Relaxed point defects in Mg2ZnS3 (Cc)

Each is one defect in a periodic cell, named by the atoms that it adds and removes. Nearby atoms may have rearranged, and its site needn't be the most stable one. Unless it was free, the lattice is the bulk crystal's, which may come from another functional.

N in place of one S atom (Mg16NS23Zn8, charge +1), loosely relaxed in r2SCAN:
48
Lattice="-5.6666 5.9173 6.4257 -5.6666 -5.9173 6.4257 7.9747 5.9173 6.4317" pbc="T T T"
Mg -1.104 -1.012 3.359
Mg -1.263 2.901 3.369
S 1.105 2.895 3.904
S -2.407 0.887 4.19
Mg 1.217 3.061 6.315
Mg -5.609 -4.913 6.44
Mg -5.594 2.909 6.459
Zn -2.28 4.97 6.463
Mg -2.114 -2.712 6.703
Mg -2.131 0.763 6.702
S 0.267 1.017 7.099
Zn 4.654 4.95 7.124
S -3.286 2.952 7.196
S -0.04 4.937 7.186
S 3.47 3.049 7.299
S 6.89 4.921 7.317
N -2.415 -0.968 7.816
Mg -3.815 -0.993 9.3
S -1.409 -0.939 9.309
Zn -0.004 0.989 9.398
Mg -3.387 2.967 9.614
Mg -0.073 4.916 9.609
Zn -3.391 6.899 9.598
Zn -6.923 1.028 9.82
Mg 3.354 2.91 9.768
Zn 3.385 6.917 9.795
S -4.648 0.995 10.339
S 2.12 0.915 10.441
S -1.083 2.828 10.407
S -1.171 6.957 10.4
S -7.98 -0.927 10.531
S -4.438 4.997 10.452
S 2.249 8.836 10.462
S -7.997 2.957 10.607
S 2.23 4.979 10.552
Zn 1.662 4.971 12.747
Mg -4.459 0.903 12.76
Mg -1.098 2.868 12.841
Zn -4.364 4.97 12.803
Mg -1.116 6.969 12.833
S -5.382 2.981 13.471
S -2.166 4.921 13.614
S -8.975 1.031 13.69
S 1.193 2.99 13.733
S -2.21 0.915 13.817
S 1.158 6.898 13.809
Mg -5.634 2.94 15.86
Mg -2.274 4.916 16.05

N in place of one S atom (Mg16NS23Zn8, charge +3), loosely relaxed in r2SCAN:
48
Lattice="-5.6666 5.9173 6.4257 -5.6666 -5.9173 6.4257 7.9747 5.9173 6.4317" pbc="T T T"
Mg -0.897 2.687 3.028
Mg -1.08 -0.772 3.157
S -2.353 1.127 4.005
S 1.212 2.906 4.074
Mg -5.361 -5.019 6.415
Mg -2.235 0.9 6.429
Zn 4.653 4.978 6.447
Zn -5.52 -1.002 6.455
Mg -5.668 2.885 6.47
Mg 1.146 2.976 6.536
Zn -2.358 4.975 6.91
S 3.511 3.042 7.128
S -3.334 -1.168 7.183
S 6.905 4.973 7.16
S 0.103 0.874 7.257
S -3.351 2.967 7.268
S -0.105 4.936 7.253
Zn -0.379 0.898 9.463
Zn -6.593 1.447 9.511
Mg 3.625 3.231 9.507
Mg -3.35 -1.019 9.6
Zn 3.413 6.847 9.631
Mg -0.063 8.826 9.635
Mg -3.344 2.924 9.715
Mg 0.081 4.873 9.685
S 2.753 1.024 10.326
S -4.577 0.926 10.447
S -1.009 2.83 10.441
S -7.773 3.163 10.362
Zn -3.353 6.849 10.377
S -1.065 -0.965 10.512
S -4.496 4.939 10.529
S 2.351 4.988 10.537
S -1.134 6.826 10.494
S 2.2 8.649 10.487
S -8.996 0.252 10.963
N -8.915 0.686 12.604
Mg -7.946 2.634 12.729
Mg -4.495 0.959 12.893
Mg -0.99 2.804 12.879
Zn -4.536 4.803 12.903
Mg -1.068 6.858 12.956
S 1.383 2.917 13.541
S -5.682 2.926 13.644
S -2.253 4.797 13.591
S -2.196 0.876 13.728
S 1.232 6.749 13.766
Mg -2.576 4.641 15.935

N in place of one S atom (Mg16NS23Zn8, atomic moments summing to 0.7 μB), loosely relaxed in r2SCAN:
48
Lattice="-5.6666 5.9173 6.4257 -5.6666 -5.9173 6.4257 7.9747 5.9173 6.4317" pbc="T T T"
Mg -1.128 -1.006 3.21
Mg -0.853 2.951 3.418
N 1.235 2.898 3.934
S -2.258 1.003 4.036
Mg 1.076 2.9 6.091
Zn -5.641 -0.986 6.424
Mg -5.665 2.916 6.43
Zn 4.562 4.951 6.378
Mg -2.28 0.953 6.482
Zn -2.255 4.96 6.474
S 3.366 3.021 7.045
S -0.004 4.88 7.129
S -3.451 -1.057 7.249
S 0.056 0.946 7.214
S -3.361 3.023 7.234
S 6.767 4.91 7.193
Mg 3.381 2.977 9.541
Zn -6.769 0.93 9.643
Zn 0.007 0.97 9.596
Mg 0.009 4.926 9.59
Mg -3.485 -1.231 9.711
Mg -3.368 2.993 9.677
Zn 3.485 6.893 9.668
Zn -3.506 7.167 9.742
S -1.125 -0.936 10.445
S -4.543 0.934 10.397
S 2.243 0.975 10.392
S -7.937 2.859 10.358
S -1.204 6.943 10.365
S 2.354 8.804 10.423
S -7.847 -0.97 10.529
S -1.04 2.889 10.461
S 2.321 4.994 10.482
S -4.489 5.062 10.471
Mg -4.483 0.987 12.836
Mg 2.312 0.975 12.843
Mg -7.922 2.91 12.808
Zn -4.505 4.959 12.816
Mg -1.098 6.896 12.809
Mg -1.022 2.923 12.924
S -5.607 3.026 13.593
S -2.273 4.914 13.619
S -2.182 0.916 13.725
S 1.192 6.816 13.7
S -9.052 0.95 13.764
S 1.31 3.014 13.779
Mg -5.615 2.998 16.039
Mg -2.177 4.906 16.061

N in place of one S atom (Mg16NS23Zn8, charge +2, atomic moments summing to 0.6 μB), loosely relaxed in r2SCAN:
48
Lattice="-5.6666 5.9173 6.4257 -5.6666 -5.9173 6.4257 7.9747 5.9173 6.4317" pbc="T T T"
Mg -1.114 -1.016 3.356
Mg -1.26 2.899 3.377
S 1.133 2.898 3.905
S -2.41 0.886 4.19
Mg 1.227 3.078 6.327
Mg -5.632 -4.919 6.449
Mg -5.614 2.92 6.463
Zn -2.273 4.972 6.459
Mg -2.13 -2.808 6.657
Mg -2.144 0.864 6.66
S 0.246 1.023 7.1
S -3.306 2.974 7.209
S -0.043 4.945 7.19
Zn 4.64 4.955 7.156
S 3.471 3.044 7.305
S 6.874 4.922 7.325
N -2.362 -0.958 7.837
Mg -3.947 -1 9.249
S -1.355 -0.944 9.163
Zn 0.047 1.117 9.396
Mg -3.397 2.997 9.622
Mg -0.071 4.909 9.61
Zn -3.393 6.879 9.603
Zn -6.912 1.012 9.815
Mg 3.355 2.902 9.768
Zn 3.381 6.919 9.796
S -4.616 0.993 10.338
S 2.118 0.906 10.448
S -1.098 2.836 10.427
S -1.189 6.924 10.428
S -7.972 -0.929 10.536
S -4.457 5.006 10.47
S 2.232 4.975 10.536
S 2.25 8.837 10.469
S -7.991 2.94 10.599
Zn 1.654 4.973 12.716
Mg -4.45 0.905 12.769
Zn -4.348 4.979 12.802
Mg -1.08 2.873 12.872
Mg -1.104 6.963 12.866
S -5.406 2.996 13.476
S -2.174 4.918 13.624
S -8.993 1.017 13.701
S 1.222 3.007 13.745
S -2.214 0.928 13.825
S 1.186 6.885 13.815
Mg -5.596 2.798 15.863
Mg -2.269 4.91 16.055

N in place of one S atom (Mg32NS47Zn16, charge -1), relaxed in r2SCAN:
96
Lattice="4.5126 0 -12.8544 -13.6413 0 -0.0059 -6.8207 11.8346 -0.003" pbc="T T T"
Zn -2.294 4.944 -12.85
Mg -12.529 6.917 -12.851
Mg -9.129 8.843 -12.851
Mg -9.107 1.008 -12.837
Mg -5.73 2.919 -12.847
Mg 1.144 2.926 -12.821
Zn -9.107 4.918 -12.82
Mg -5.735 6.857 -12.824
Mg -2.305 8.845 -12.849
Zn -12.551 10.932 -12.818
Zn -5.704 10.859 -12.842
S -3.404 3.026 -12.079
S -0.069 4.924 -12.083
S -6.816 8.928 -12.081
S -13.634 8.963 -12.087
S -10.309 10.85 -12.085
S -3.484 10.841 -12.079
S 0.002 0.914 -11.999
S -10.207 3.018 -12.013
S -6.909 4.887 -12.014
S -10.231 6.831 -12
S -3.414 6.83 -12
S -6.844 0.957 -11.93
Zn 0.039 0.961 -9.628
Mg -3.441 2.989 -9.628
Mg 0.026 4.915 -9.634
Zn -10.227 6.848 -9.622
Zn -3.459 6.852 -9.629
Mg -6.854 8.853 -9.635
Mg -13.67 8.962 -9.637
Mg -10.293 10.888 -9.634
Mg -3.422 10.861 -9.624
Zn -7.055 1.347 -9.478
Mg -9.873 2.964 -9.522
Mg -7.017 4.59 -9.521
S -4.685 1.032 -8.885
S 2.258 1.04 -8.876
S -1.11 2.882 -8.872
S -8.005 6.83 -8.891
S -1.206 6.916 -8.884
S -11.344 8.802 -8.876
S -4.531 8.807 -8.867
N -7.973 2.941 -8.845
S -11.31 4.935 -8.807
S -4.604 4.975 -8.798
S -7.953 10.907 -8.794
S -14.767 10.986 -8.799
Mg -7.955 2.917 -6.827
Mg -4.581 1.004 -6.462
Zn -11.345 4.947 -6.457
Mg -7.979 6.868 -6.458
Zn -14.8 10.891 -6.457
Mg -11.354 0.999 -6.449
Mg -1.148 2.924 -6.435
Zn -4.575 4.928 -6.448
Mg -14.793 6.903 -6.445
Mg -11.375 8.839 -6.439
Mg -4.558 8.844 -6.431
Zn -7.968 10.869 -6.427
S -12.482 3.029 -5.657
S -5.712 3.022 -5.699
S -9.127 4.861 -5.709
S -2.346 4.917 -5.66
S -15.887 8.947 -5.657
S -9.061 8.925 -5.656
S -12.567 10.832 -5.67
S -5.742 10.849 -5.66
S -2.274 0.919 -5.569
S -9.049 0.969 -5.62
S -12.488 6.827 -5.577
S -5.671 6.837 -5.572
Zn -9.082 0.981 -3.265
Mg -5.696 2.989 -3.267
Mg -9.092 4.902 -3.274
Zn -2.281 0.959 -3.204
Mg -12.5 2.991 -3.22
Mg -2.285 4.925 -3.218
Zn -12.501 6.866 -3.211
Zn -5.681 6.875 -3.213
Mg -15.915 8.923 -3.218
Mg -9.096 8.886 -3.215
Mg -12.513 10.845 -3.235
Mg -5.688 10.856 -3.216
S -6.869 0.998 -2.455
S -0.062 1.003 -2.431
S -10.192 2.887 -2.441
S -3.385 2.887 -2.427
S -6.801 4.989 -2.365
S -10.279 6.885 -2.434
S -3.459 6.923 -2.438
S -13.6 8.802 -2.44
S -6.78 8.809 -2.438
S -17.028 10.935 -2.355
S -10.214 10.897 -2.357
S -13.63 4.985 -2.344
Mg -6.813 0.998 -0.01
